Relaxed point defects in Fe3Ni (Cmmm)

Each is one defect in a periodic cell, named by the atoms that it adds and removes. Nearby atoms may have rearranged, and its site needn't be the most stable one. Unless it was free, the lattice is the bulk crystal's, which may come from another functional.

One Fe vacancy (Fe47Ni16, net moment 142.5 μB), relaxed in r2SCAN:
63
Lattice="-6.0425 0 7.7757 -6.0425 0 -7.7757 6.0425 -7.8242 0" pbc="T T T"
Fe -1.412 -7.729 -5.818
Fe 1.412 -7.729 -5.818
Fe -3.055 -5.868 -5.773
Fe -4.533 -3.909 -5.798
Fe -3.021 -1.956 -5.821
Fe -6.042 -1.949 -5.799
Ni -1.344 -5.868 -4.019
Ni 1.344 -5.868 -4.019
Ni -2.956 -7.782 -3.95
Ni -2.956 -3.954 -3.95
Ni -4.491 -1.988 -3.921
Ni -6.042 -0.082 -3.861
Fe -2.963 -5.868 -2.076
Fe 0 -5.868 -2.005
Fe -4.499 -3.931 -2.037
Fe -1.506 -3.9 -2
Fe -6.042 -1.981 -2.03
Fe -3.021 -1.956 -2.007
Fe -7.549 -0.012 -2
Fe -4.536 -0.012 -2
Fe -6.042 -3.886 -0.078
Fe -3.037 -7.807 -0.009
Fe 3.037 -7.807 -0.009
Fe -7.508 -5.868 0.033
Fe -4.577 -5.868 0.033
Fe -1.51 -5.868 -0.024
Fe 1.51 -5.868 -0.024
Fe -3.037 -3.929 -0.009
Fe 0 -3.907 -0.011
Fe -7.559 -1.958 -0.021
Fe -4.526 -1.958 -0.021
Fe -1.516 -1.954 -0.021
Fe -6.042 -0.005 -0.011
Fe -2.987 -5.868 2.002
Fe 0 -5.868 1.967
Fe -7.455 -4.007 1.957
Fe -4.63 -4.007 1.957
Fe -1.509 -3.909 1.977
Fe -6.042 -1.963 1.977
Fe -3.021 -1.956 1.954
Fe -7.552 -0.003 1.977
Fe -4.533 -0.003 1.977
Ni -3.086 -7.782 3.826
Ni -3.086 -3.954 3.826
Ni -1.487 -5.868 3.876
Ni 1.487 -5.868 3.876
Ni 0 -3.911 3.869
Ni -6.042 -3.83 3.915
Ni -1.552 -1.988 3.855
Ni -7.594 -1.924 3.855
Ni -4.491 -1.924 3.855
Ni -6.042 -0.001 3.869
Fe -1.543 -7.805 5.739
Fe 1.543 -7.805 5.739
Fe -3.079 -5.868 5.7
Fe -1.543 -3.931 5.739
Fe -6.042 -1.931 5.745
Fe 0 -5.868 5.788
Fe -4.536 -3.9 5.776
Fe -3.021 -1.956 5.769
Fe -6.042 -0.026 7.698
Fe -3.006 -3.929 7.767
Fe -4.526 -1.954 7.754

One Ni vacancy (Fe48Ni15, net moment 144.4 μB), relaxed in r2SCAN:
63
Lattice="-6.0425 0 7.7757 -6.0425 0 -7.7757 6.0425 -7.8242 0" pbc="T T T"
Fe -6.042 0 -7.751
Fe -2.996 -5.889 -5.761
Fe -4.517 -3.935 -5.785
Fe -1.525 -3.889 -5.785
Fe -3.047 -1.935 -5.761
Fe -7.477 0 -5.679
Fe -4.608 0 -5.679
Ni -1.42 -5.883 -3.888
Ni 1.42 -5.883 -3.888
Ni -3.021 -3.912 -3.888
Ni -7.462 -1.941 -3.888
Ni -4.623 -1.941 -3.888
Fe -7.477 0 -2.097
Fe -4.608 0 -2.097
Fe -2.996 -5.889 -2.015
Fe 0 -5.81 -1.958
Fe -4.517 -3.935 -1.991
Fe -1.525 -3.889 -1.991
Fe -6.042 -2.014 -1.958
Fe -3.047 -1.935 -2.015
Fe -4.521 -5.877 -0.005
Fe -1.521 -5.877 0.005
Fe 1.521 -5.877 0.005
Fe 4.521 -5.877 -0.005
Fe -6.042 -3.912 0
Fe -3.021 -3.912 0
Fe 0 -3.912 0
Fe 3.021 -3.912 0
Fe -10.564 -1.947 -0.005
Fe -7.564 -1.947 0.005
Fe -4.521 -1.947 0.005
Fe -1.521 -1.947 -0.005
Fe -9.064 0 0
Fe -6.042 0 -0.024
Fe -3.021 0 0
Fe -3.047 -5.889 2.015
Fe 0 -5.877 1.986
Fe -6.042 -5.81 1.958
Fe -4.517 -3.889 1.991
Fe -1.525 -3.935 1.991
Fe 0 -2.014 1.958
Fe -6.042 -1.947 1.986
Fe -2.996 -1.935 2.015
Fe -7.55 0 1.984
Fe -4.535 0 1.984
Ni -1.508 -5.878 3.888
Ni 1.508 -5.878 3.888
Ni -6.042 -3.886 3.888
Ni -3.021 -3.912 3.888
Ni 0 -3.938 3.888
Ni -7.551 -1.946 3.888
Ni -4.534 -1.946 3.888
Ni -9.054 0 3.888
Ni -6.042 0 3.888
Ni -3.031 0 3.888
Fe -3.047 -5.889 5.761
Fe 0 -5.877 5.79
Fe -4.517 -3.889 5.785
Fe -1.525 -3.935 5.785
Fe -6.042 -1.947 5.79
Fe -2.996 -1.935 5.761
Fe -7.55 0 5.791
Fe -4.535 0 5.791
